Relaxed surfaces of IrLi2O3 (P21/m)

Miller indices refer to the conventional cell with roughly a = 5.0 Å, b = 8.9 Å, c = 5.1 Å, beta = 108.5°. A slab's termination, or an adsorbate's site, needn't be the most stable one. Unless it was free, the lattice is the bulk crystal's, which may come from another functional.

A (131) slab (20 Ir, 40 Li and 60 O atoms), relaxed in r2SCAN:
120
Lattice="8.1608 0 0 3.8406 12.5185 0 0 0 23.0666" pbc="T T F"
O 0.989 2.974 7.069
O 7.19 1.143 7.239
O 8.9 11.388 7.184
Li 1.022 0.934 7.325
Li 5.174 0.935 7.25
Li 3.045 3.025 7.267
O 2.733 5.038 7.299
Li 4.82 5.195 7.3
Li 2.848 7.045 7.329
O 4.832 7.258 7.312
O 2.828 9.209 7.281
O 6.721 9.38 7.29
Li 9.036 9.435 7.321
O 4.965 11.251 7.32
Li 10.924 11.622 7.275
O 3.125 0.936 7.416
O 5.163 3.022 7.442
Ir 7.189 3.083 7.358
Ir 8.962 4.915 7.397
O 6.921 5.1 7.426
Li 6.81 7.093 7.379
Ir 6.962 11.397 7.366
O 8.937 6.946 7.565
Ir 4.801 9.2 7.572
Li 7.142 0.933 9.24
O 6.849 3.107 9.323
Li 4.869 7.028 9.339
Ir 2.954 9.357 9.306
Li 9.068 11.477 9.322
O 6.942 11.679 9.291
O 5.122 0.976 9.417
Li 2.836 5.118 9.368
Li 6.863 5.164 9.431
O 8.87 5.155 9.378
O 6.883 7.232 9.407
O 2.749 7.294 9.419
O 9.131 9.235 9.395
O 11.079 11.419 9.401
Li 4.891 11.547 9.375
O 1.105 1.019 9.543
Ir 3.109 1.119 9.452
Ir 4.901 2.982 9.476
O 2.882 3.106 9.523
Ir 8.907 7.198 9.527
Li 7.017 9.376 9.493
O 4.989 9.591 9.468
Li 9.061 3.116 9.688
O 4.884 4.993 9.656
O 2.962 9.583 11.317
Li 2.956 7.294 11.43
Ir 7.117 7.324 11.41
Li 5.056 1.05 11.526
O 2.875 1.066 11.525
O 2.869 5.176 11.516
O 6.882 5.264 11.529
O 5.119 7.254 11.537
Li 5.071 9.397 11.466
O 7.113 9.385 11.5
Li 9.089 9.422 11.453
O 4.958 11.445 11.509
Li 6.945 11.469 11.54
O 9.126 11.453 11.542
Ir 11.105 11.591 11.47
Ir 0.896 0.928 11.597
O 7.043 1.073 11.558
Li 2.912 3.097 11.614
O 4.888 3.134 11.566
Li 6.93 3.122 11.601
Li 9.045 5.225 11.636
O 9.132 7.343 11.551
O 9.039 2.935 11.75
Ir 4.885 5.195 11.657
O 7.117 7.526 13.41
Li 2.94 9.403 13.379
Ir 3.094 5.321 13.54
O 9.12 9.413 13.544
O 10.896 11.5 13.524
O 7.013 2.927 13.599
Li 4.984 3.143 13.573
O 9.253 5.224 13.647
Li 5.138 7.354 13.636
Ir 7.1 9.537 13.591
Ir 8.893 11.4 13.615
O 6.879 11.543 13.65
Li 2.933 1.042 13.744
Li 7.111 0.972 13.692
O 0.923 1.1 13.666
O 2.87 3.283 13.671
O 5.119 5.286 13.66
Li 7.132 5.491 13.727
O 3.131 7.363 13.688
Li 9.165 7.4 13.698
O 5.152 9.411 13.744
O 5.059 0.839 13.775
Ir 9.047 3.161 13.761
Li 4.859 11.586 13.827
Ir 7.2 3.319 15.494
O 3.064 5.573 15.502
O 5.08 7.418 15.64
O 6.839 9.496 15.624
Ir 5.039 1.122 15.7
O 7.037 1.267 15.747
Li 2.966 3.083 15.746
Li 5.191 5.425 15.687
Li 9.153 5.474 15.737
Ir 3.039 7.604 15.669
Ir 4.813 9.435 15.709
O 8.876 11.583 15.65
Li 10.979 11.585 15.742
Li 1.077 0.897 15.792
O 5.281 3.138 15.777
O 9.174 3.31 15.786
O 7.169 5.26 15.755
Li 7.182 7.324 15.766
O 9.268 7.481 15.768
Li 8.956 9.494 15.799
O 4.811 11.375 15.828
Li 6.828 11.583 15.816
O 3.102 1.131 15.883
O 11.013 9.545 15.997

A (131) slab with CO added as an adsorbate (1 C, 20 Ir, 40 Li and 61 O atoms), relaxed in r2SCAN with the first 71 atoms held:
122
Lattice="8.1608 0 0 3.8406 12.5185 0 0 0 23.0666" pbc="T T F"
O 0.989 2.974 5.819
O 8.9 11.388 5.934
Li 5.174 0.935 6
O 7.19 1.143 5.989
Li 3.045 3.025 6.017
O 2.733 5.038 6.049
O 2.828 9.209 6.031
O 6.721 9.38 6.04
Li 10.924 11.622 6.025
Li 1.022 0.934 6.075
Ir 7.189 3.083 6.108
Ir 8.962 4.915 6.147
Li 4.82 5.195 6.05
Li 2.848 7.045 6.079
Li 6.81 7.093 6.129
O 4.832 7.258 6.062
Li 9.036 9.435 6.071
O 4.965 11.251 6.07
Ir 6.962 11.397 6.116
O 3.125 0.936 6.166
O 5.163 3.022 6.192
O 6.921 5.1 6.176
O 8.937 6.946 6.315
Ir 4.801 9.2 6.322
Li 7.142 0.933 7.99
O 6.942 11.679 8.041
O 6.849 3.107 8.073
Li 2.836 5.118 8.118
O 8.87 5.155 8.128
Li 4.869 7.028 8.089
O 9.131 9.235 8.145
Ir 2.954 9.357 8.056
Li 4.891 11.547 8.125
Li 9.068 11.477 8.072
O 5.122 0.976 8.167
Ir 3.109 1.119 8.202
Ir 4.901 2.982 8.226
Li 6.863 5.164 8.181
O 6.883 7.232 8.157
O 2.749 7.294 8.169
Li 7.017 9.376 8.243
O 4.989 9.591 8.218
O 11.079 11.419 8.151
O 1.105 1.019 8.293
O 2.882 3.106 8.273
Ir 8.907 7.198 8.277
Li 9.061 3.116 8.438
O 4.884 4.993 8.406
O 2.962 9.583 10.067
Li 2.956 7.294 10.18
Ir 7.117 7.324 10.16
Li 5.071 9.397 10.216
Li 9.089 9.422 10.203
Ir 11.105 11.591 10.22
Ir 0.896 0.928 10.347
Li 5.056 1.05 10.276
O 2.875 1.066 10.275
O 7.043 1.073 10.308
O 4.888 3.134 10.316
O 2.869 5.176 10.266
O 6.882 5.264 10.279
O 5.119 7.254 10.287
O 9.132 7.343 10.301
O 7.113 9.385 10.25
O 4.958 11.445 10.259
Li 6.945 11.469 10.29
O 9.126 11.453 10.292
Li 2.912 3.097 10.364
Li 6.93 3.122 10.351
Ir 4.885 5.195 10.407
Li 9.045 5.225 10.386
O 9.041 2.934 10.495
Li 2.934 9.408 12.147
O 7.123 7.523 12.158
Li 4.953 2.947 12.303
O 7.028 2.963 12.335
Ir 3.101 5.315 12.285
O 9.13 9.414 12.303
Ir 7.121 9.536 12.337
O 10.885 11.502 12.269
Li 7.062 0.975 12.449
O 0.921 1.094 12.394
O 2.875 3.286 12.406
O 9.258 5.216 12.393
O 5.119 5.29 12.404
Li 5.146 7.347 12.387
O 3.138 7.36 12.437
Ir 8.885 11.418 12.378
O 6.875 11.527 12.386
O 5.035 0.889 12.547
Li 2.979 1.026 12.53
Ir 9.06 3.152 12.508
Li 7.12 5.457 12.473
Li 9.169 7.386 12.454
O 5.17 9.399 12.484
Li 4.867 11.6 12.563
Ir 7.208 3.272 14.226
O 3.072 5.559 14.245
O 7.108 1.199 14.42
Li 5.192 5.389 14.432
O 5.09 7.401 14.392
Ir 3.05 7.587 14.416
Ir 4.827 9.419 14.446
O 6.854 9.487 14.365
O 8.89 11.542 14.405
Li 11.032 11.606 14.449
Li 1.081 0.874 14.528
O 3.065 1.093 14.493
Li 2.971 3.007 14.48
O 5.308 3.086 14.536
O 9.174 3.331 14.525
O 7.159 5.227 14.474
Li 9.151 5.453 14.481
Li 7.183 7.289 14.51
O 9.279 7.463 14.515
Li 6.803 11.605 14.524
Li 8.971 9.472 14.554
O 4.824 11.353 14.553
Ir 5.067 1.032 14.668
O 11.028 9.533 14.723
C 5.098 1.027 16.478
O 5.113 1.011 17.63

A (131) slab (20 Ir, 40 Li and 60 O atoms), relaxed in HSE06+D4 with the first 71 atoms held:
120
Lattice="8.1608 0 0 3.8406 12.5185 0 0 0 23.0666" pbc="T T F"
O 0.989 2.974 5.819
O 8.9 11.388 5.934
Li 5.174 0.935 6
O 7.19 1.143 5.989
Li 3.045 3.025 6.017
O 2.733 5.038 6.049
O 2.828 9.209 6.031
O 6.721 9.38 6.04
Li 10.924 11.622 6.025
Li 1.022 0.934 6.075
Ir 7.189 3.083 6.108
Ir 8.962 4.915 6.147
Li 4.82 5.195 6.05
Li 2.848 7.045 6.079
Li 6.81 7.093 6.129
O 4.832 7.258 6.062
Li 9.036 9.435 6.071
O 4.965 11.251 6.07
Ir 6.962 11.397 6.116
O 3.125 0.936 6.166
O 5.163 3.022 6.192
O 6.921 5.1 6.176
O 8.937 6.946 6.315
Ir 4.801 9.2 6.322
Li 7.142 0.933 7.99
O 6.942 11.679 8.041
O 6.849 3.107 8.073
Li 2.836 5.118 8.118
O 8.87 5.155 8.128
Li 4.869 7.028 8.089
O 9.131 9.235 8.145
Ir 2.954 9.357 8.056
Li 4.891 11.547 8.125
Li 9.068 11.477 8.072
O 5.122 0.976 8.167
Ir 3.109 1.119 8.202
Ir 4.901 2.982 8.226
Li 6.863 5.164 8.181
O 6.883 7.232 8.157
O 2.749 7.294 8.169
Li 7.017 9.376 8.243
O 4.989 9.591 8.218
O 11.079 11.419 8.151
O 1.105 1.019 8.293
O 2.882 3.106 8.273
Ir 8.907 7.198 8.277
Li 9.061 3.116 8.438
O 4.884 4.993 8.406
O 2.962 9.583 10.067
Li 2.956 7.294 10.18
Ir 7.117 7.324 10.16
Li 5.071 9.397 10.216
Li 9.089 9.422 10.203
Ir 11.105 11.591 10.22
Ir 0.896 0.928 10.347
Li 5.056 1.05 10.276
O 2.875 1.066 10.275
O 7.043 1.073 10.308
O 4.888 3.134 10.316
O 2.869 5.176 10.266
O 6.882 5.264 10.279
O 5.119 7.254 10.287
O 9.132 7.343 10.301
O 7.113 9.385 10.25
O 4.958 11.445 10.259
Li 6.945 11.469 10.29
O 9.126 11.453 10.292
Li 2.912 3.097 10.364
Li 6.93 3.122 10.351
Ir 4.885 5.195 10.407
Li 9.045 5.225 10.386
O 0.897 2.919 10.487
O 7.113 7.54 12.142
Li 2.946 9.381 12.069
Ir 3.11 5.308 12.25
O 7.047 2.924 12.321
Li 4.975 3.134 12.303
Li 5.138 7.361 12.337
O 9.124 9.402 12.267
Ir 7.125 9.54 12.312
Ir 8.89 11.364 12.335
O 10.877 11.495 12.258
Li 2.947 1.034 12.41
Li 7.125 0.961 12.397
O 0.935 1.101 12.398
O 2.878 3.281 12.394
O 9.276 5.205 12.355
O 5.112 5.281 12.382
Li 7.138 5.495 12.43
O 3.137 7.35 12.387
Li 9.173 7.382 12.417
O 6.905 11.521 12.351
O 5.063 0.814 12.479
Ir 9.061 3.154 12.482
O 5.168 9.404 12.45
Li 4.876 11.561 12.518
Ir 7.215 3.292 14.182
O 3.066 5.577 14.191
O 5.083 7.402 14.347
Ir 3.064 7.59 14.342
O 6.845 9.475 14.327
Ir 5.074 1.095 14.371
O 7.043 1.246 14.443
Li 2.962 3.019 14.429
O 7.182 5.238 14.399
Li 5.224 5.407 14.371
Li 9.155 5.478 14.401
Li 7.223 7.295 14.416
O 9.295 7.473 14.432
Ir 4.833 9.402 14.386
Li 11.009 11.539 14.389
O 8.887 11.559 14.353
Li 1.097 0.808 14.451
O 5.309 3.13 14.452
O 1.011 3.297 14.484
Li 8.975 9.458 14.504
O 4.838 11.343 14.475
Li 6.85 11.551 14.519
O 3.156 1.097 14.586
O 11.053 9.514 14.695

A (131) slab with CO added as an adsorbate (1 C, 20 Ir, 40 Li and 61 O atoms), relaxed in HSE06+D4 with the first 71 atoms held:
122
Lattice="8.1608 0 0 3.8406 12.5185 0 0 0 23.0666" pbc="T T F"
O 0.989 2.974 5.819
O 8.9 11.388 5.934
Li 5.174 0.935 6
O 7.19 1.143 5.989
Li 3.045 3.025 6.017
O 2.733 5.038 6.049
O 2.828 9.209 6.031
O 6.721 9.38 6.04
Li 10.924 11.622 6.025
Li 1.022 0.934 6.075
Ir 7.189 3.083 6.108
Ir 8.962 4.915 6.147
Li 4.82 5.195 6.05
Li 2.848 7.045 6.079
Li 6.81 7.093 6.129
O 4.832 7.258 6.062
Li 9.036 9.435 6.071
O 4.965 11.251 6.07
Ir 6.962 11.397 6.116
O 3.125 0.936 6.166
O 5.163 3.022 6.192
O 6.921 5.1 6.176
O 8.937 6.946 6.315
Ir 4.801 9.2 6.322
Li 7.142 0.933 7.99
O 6.942 11.679 8.041
O 6.849 3.107 8.073
Li 2.836 5.118 8.118
O 8.87 5.155 8.128
Li 4.869 7.028 8.089
O 9.131 9.235 8.145
Ir 2.954 9.357 8.056
Li 4.891 11.547 8.125
Li 9.068 11.477 8.072
O 5.122 0.976 8.167
Ir 3.109 1.119 8.202
Ir 4.901 2.982 8.226
Li 6.863 5.164 8.181
O 6.883 7.232 8.157
O 2.749 7.294 8.169
Li 7.017 9.376 8.243
O 4.989 9.591 8.218
O 11.079 11.419 8.151
O 1.105 1.019 8.293
O 2.882 3.106 8.273
Ir 8.907 7.198 8.277
Li 9.061 3.116 8.438
O 4.884 4.993 8.406
O 2.962 9.583 10.067
Li 2.956 7.294 10.18
Ir 7.117 7.324 10.16
Li 5.071 9.397 10.216
Li 9.089 9.422 10.203
Ir 11.105 11.591 10.22
Ir 0.896 0.928 10.347
Li 5.056 1.05 10.276
O 2.875 1.066 10.275
O 7.043 1.073 10.308
O 4.888 3.134 10.316
O 2.869 5.176 10.266
O 6.882 5.264 10.279
O 5.119 7.254 10.287
O 9.132 7.343 10.301
O 7.113 9.385 10.25
O 4.958 11.445 10.259
Li 6.945 11.469 10.29
O 9.126 11.453 10.292
Li 2.912 3.097 10.364
Li 6.93 3.122 10.351
Ir 4.885 5.195 10.407
Li 9.045 5.225 10.386
O 0.898 2.916 10.478
O 7.119 7.54 12.135
Li 2.934 9.395 12.102
Ir 3.115 5.304 12.248
O 10.875 11.495 12.247
Li 4.949 2.903 12.264
O 7.054 2.981 12.306
Li 5.148 7.354 12.338
O 9.132 9.415 12.275
Ir 7.141 9.542 12.309
Ir 8.886 11.394 12.345
O 6.898 11.514 12.342
Li 7.072 0.968 12.418
O 0.928 1.099 12.374
O 2.886 3.284 12.38
O 9.283 5.2 12.353
O 5.109 5.291 12.377
Li 7.118 5.426 12.421
O 3.143 7.349 12.386
Li 9.174 7.363 12.424
O 5.182 9.397 12.44
O 5.047 0.859 12.505
Li 2.985 1.024 12.475
Ir 9.071 3.148 12.476
Li 4.882 11.581 12.499
Ir 7.223 3.232 14.176
O 3.082 5.563 14.189
O 5.101 7.394 14.347
Ir 3.079 7.575 14.341
O 6.86 9.485 14.318
Li 11.084 11.585 14.344
Li 1.083 0.816 14.43
O 3.103 1.09 14.444
O 7.1 1.162 14.373
Li 2.95 2.988 14.41
O 7.167 5.207 14.36
Li 5.241 5.392 14.36
Li 9.143 5.454 14.394
Li 7.215 7.224 14.408
O 9.309 7.447 14.428
Ir 4.846 9.393 14.375
O 8.901 11.53 14.356
O 5.358 3.029 14.524
O 9.171 3.312 14.479
Li 8.987 9.41 14.493
O 4.849 11.334 14.451
Li 6.796 11.575 14.458
Ir 5.078 0.986 14.596
O 11.062 9.508 14.658
C 5.109 0.963 16.414
O 5.128 0.935 17.555
